Relaxed structures: P21/c MoO2(010) on I41/amd Mg2NF(001)

3 cells of MoO2(010) on 5 of Mg2NF(001), with [001] along [110]; the film is strained by +4.4% and +2.3% in the plane and −4.3% along its normal. The learned potential PET-MAD placed the film on the substrate, for up to three pairs of terminations. DFT then relaxed up to 6 Å on each side of the interface, with the rest of the substrate held and the rest of the film rigid, and the same atoms of each slab alone.

The strained slab of P21/c MoO2(010) alone (30 Mo and 60 O atoms), relaxed in r2SCAN+rVV10:
90
Lattice="4.1561 4.1561 0 -12.4684 8.3123 0 0 0 25.6" pbc="T T F"
O -1.115 1.528 6.918
O -2.5 7.073 6.917
O -8.042 8.455 6.917
O 0.16 6.213 7.007
O -5.385 7.587 7.013
O -10.923 8.986 7.004
Mo -2.44 2.149 8.191
Mo -3.824 7.69 8.189
Mo -9.37 9.077 8.191
Mo 0.223 1.331 8.261
Mo -1.162 6.873 8.261
Mo -6.71 8.257 8.261
O 1.895 2.193 8.959
O -0.724 2.908 8.988
O -3.645 3.578 8.958
O -6.266 4.293 8.989
O -5.033 9.117 8.956
O -7.654 9.835 8.989
O 3.983 4.088 9.445
O 1.298 4.965 9.38
O -1.558 5.474 9.445
O -4.243 6.351 9.381
O -7.102 6.859 9.446
O -9.786 7.734 9.379
Mo 2.157 3.506 10.477
Mo -0.224 4.22 10.521
Mo -3.384 4.892 10.476
Mo -5.765 5.606 10.521
Mo -8.927 6.276 10.476
Mo -7.151 11.147 10.522
O -2.007 3.589 11.387
O -3.393 9.13 11.386
O -8.935 10.516 11.388
O 0.619 2.755 11.512
O -4.922 4.14 11.511
O -6.308 9.681 11.512
O 2.714 4.837 11.741
O -2.828 6.222 11.741
O -8.37 7.607 11.741
O 0.073 5.679 11.82
O -5.469 7.064 11.821
O -11.01 8.449 11.82
Mo 0.087 1.375 12.838
Mo -2.297 2.157 12.759
Mo -1.299 6.917 12.838
Mo -3.682 7.698 12.759
Mo -6.84 8.302 12.838
Mo -9.224 9.084 12.759
O 1.874 1.988 13.794
O -3.667 3.374 13.794
O -5.053 8.915 13.794
O -0.772 2.835 13.876
O -6.313 4.22 13.876
O -7.699 9.762 13.876
O 1.322 4.926 14.075
O -4.22 6.312 14.075
O -9.761 7.697 14.075
O 3.938 4.075 14.185
O -1.604 5.46 14.185
O -7.145 6.845 14.185
Mo 2.17 3.464 15.071
Mo -0.226 4.212 15.127
Mo -3.371 4.85 15.071
Mo -5.768 5.598 15.127
Mo -8.913 6.235 15.071
Mo -7.153 11.139 15.127
O 0.629 2.792 16.241
O -1.987 3.627 16.155
O -4.912 4.178 16.241
O -3.373 9.168 16.155
O -6.297 9.719 16.241
O -8.914 10.553 16.155
O 2.69 4.827 16.5
O -2.852 6.212 16.5
O -8.393 7.597 16.5
O 0.048 5.608 16.563
O -5.493 6.993 16.563
O -11.035 8.379 16.563
Mo -2.387 2.229 17.333
Mo -3.773 7.771 17.333
Mo -9.314 9.156 17.333
Mo 0.136 1.446 17.444
Mo -1.249 6.988 17.444
Mo -6.791 8.373 17.444
O -3.746 3.005 18.45
O -5.131 8.546 18.45
O -10.673 9.932 18.45
O -1.156 1.903 18.765
O -2.542 7.444 18.765
O -8.083 8.829 18.765
